Relaxed surfaces of SiCo2Ni (I-4m2)

Miller indices refer to the conventional cell with roughly a = 3.6 Å, c = 6.6 Å. A slab's termination, or an adsorbate's site, needn't be the most stable one. Unless it was free, the lattice is the bulk crystal's, which may come from another functional.

A (112) slab (10 Co, 5 Ni and 5 Si atoms, net moment 15.8 μB), relaxed in r2SCAN:
20
Lattice="4.1628 0 0 0 5.0354 0 0 0 22.0401" pbc="T T F"
Co 0.128 2.496 6.954
Ni 2.212 3.793 7.021
Si 0.134 5.021 6.994
Co 2.225 1.271 7.07
Co 2.646 0.013 9.03
Ni 0.557 1.258 9.006
Si 2.647 2.531 9.026
Co 0.565 3.767 8.994
Co 3.199 1.254 11.02
Co 1.117 2.517 11.02
Ni 3.199 3.771 11.02
Si 1.117 5.031 11.02
Co 3.751 0.013 13.01
Ni 1.678 1.258 13.034
Si 3.751 2.531 13.014
Co 1.67 3.767 13.046
Co 0.01 1.271 14.97
Ni 0.023 3.793 15.019
Si 2.101 5.021 15.046
Co 2.106 2.496 15.086

A (112) slab with H added as an adsorbate (20 Co, 1 H, 10 Ni and 10 Si atoms, net moment 31.2 μB), relaxed in r2SCAN with the first 24 atoms held:
41
Lattice="4.1628 5.0354 0 -4.1628 5.0354 0 0 0 22.0401" pbc="T T F"
Co 0.128 2.496 5.704
Si -4.029 5.021 5.744
Si 0.134 5.021 5.744
Co 0.128 7.532 5.704
Ni -1.951 3.793 5.771
Ni 2.212 3.793 5.771
Co -1.938 6.306 5.82
Co 2.225 6.306 5.82
Co 0.565 3.767 7.744
Co 0.565 8.802 7.744
Ni 0.557 1.258 7.756
Si -1.516 2.531 7.776
Co -1.516 5.048 7.78
Co 2.646 5.048 7.78
Ni 0.557 6.293 7.756
Si -1.516 7.566 7.776
Co -0.964 1.254 9.77
Co 1.117 2.517 9.77
Ni -0.964 3.771 9.77
Si -3.045 5.031 9.77
Si 1.117 5.031 9.77
Co -0.964 6.29 9.77
Co 1.117 7.552 9.77
Ni -0.964 8.807 9.77
Si -0.336 2.546 11.717
Co 3.848 5.031 11.712
Co -0.31 5.073 11.706
Si -0.335 7.565 11.734
Co -2.415 3.775 11.845
Co 1.761 3.771 11.845
Ni -2.405 6.317 11.835
Ni 1.778 6.324 11.848
Co -0.228 1.272 13.667
Ni -0.229 3.795 13.698
Co -0.228 6.309 13.728
Si -2.295 5.037 13.821
Si 1.845 5.035 13.826
Ni -0.238 8.832 13.768
Co 1.829 2.504 13.929
Co 1.859 7.543 13.989
H 0.256 7.586 14.779

A (112) slab with H added as an adsorbate (20 Co, 1 H, 10 Ni and 10 Si atoms, net moment 31 μB), relaxed in r2SCAN with the first 24 atoms held:
41
Lattice="4.1628 5.0354 0 -4.1628 5.0354 0 0 0 22.0401" pbc="T T F"
Co 0.128 2.496 5.704
Si -4.029 5.021 5.744
Si 0.134 5.021 5.744
Co 0.128 7.532 5.704
Ni -1.951 3.793 5.771
Ni 2.212 3.793 5.771
Co -1.938 6.306 5.82
Co 2.225 6.306 5.82
Co 0.565 3.767 7.744
Co 0.565 8.802 7.744
Ni 0.557 1.258 7.756
Si -1.516 2.531 7.776
Co -1.516 5.048 7.78
Co 2.646 5.048 7.78
Ni 0.557 6.293 7.756
Si -1.516 7.566 7.776
Co -0.964 1.254 9.77
Co 1.117 2.517 9.77
Ni -0.964 3.771 9.77
Si -3.045 5.031 9.77
Si 1.117 5.031 9.77
Co -0.964 6.29 9.77
Co 1.117 7.552 9.77
Ni -0.964 8.807 9.77
Si -0.39 2.534 11.745
Si -0.387 7.564 11.746
Co -2.475 3.765 11.797
Co 1.706 3.759 11.81
Co 3.775 5.043 11.755
Co -0.389 5.052 11.75
Ni -2.456 6.309 11.81
Ni 1.693 6.299 11.789
Co -0.004 1.264 13.708
Ni 0.02 3.792 13.744
Co 0 6.301 13.737
Si -2.077 5.005 13.778
Si 2.073 5.026 13.773
Ni 0.005 8.821 13.786
Co -2.035 2.488 13.852
Co -2.077 7.511 13.938
H -0.492 7.589 14.787

A (112) slab (20 Co, 10 Ni and 10 Si atoms, net moment 31.1 μB), relaxed in r2SCAN with the first 24 atoms held:
40
Lattice="4.1628 5.0354 0 -4.1628 5.0354 0 0 0 22.0401" pbc="T T F"
Co 0.128 2.496 5.704
Si -4.029 5.021 5.744
Si 0.134 5.021 5.744
Co 0.128 7.532 5.704
Ni -1.951 3.793 5.771
Ni 2.212 3.793 5.771
Co -1.938 6.306 5.82
Co 2.225 6.306 5.82
Co 0.565 3.767 7.744
Co 0.565 8.802 7.744
Ni 0.557 1.258 7.756
Si -1.516 2.531 7.776
Co -1.516 5.048 7.78
Co 2.646 5.048 7.78
Ni 0.557 6.293 7.756
Si -1.516 7.566 7.776
Co -0.964 1.254 9.77
Co 1.117 2.517 9.77
Ni -0.964 3.771 9.77
Si -3.045 5.031 9.77
Si 1.117 5.031 9.77
Co -0.964 6.29 9.77
Co 1.117 7.552 9.77
Ni -0.964 8.807 9.77
Si -0.399 2.533 11.757
Co -2.478 3.767 11.801
Co 1.69 3.767 11.804
Co -0.396 5.048 11.752
Co 3.767 5.051 11.751
Ni -2.469 6.297 11.792
Ni 1.69 6.295 11.79
Si -0.399 7.566 11.757
Co 0.007 1.27 13.717
Co 0.008 6.305 13.719
Co -2.054 2.491 13.844
Ni 0.022 3.791 13.761
Si -2.062 5.015 13.796
Si 2.099 5.02 13.798
Co -2.055 7.525 13.85
Ni 0.018 8.828 13.759
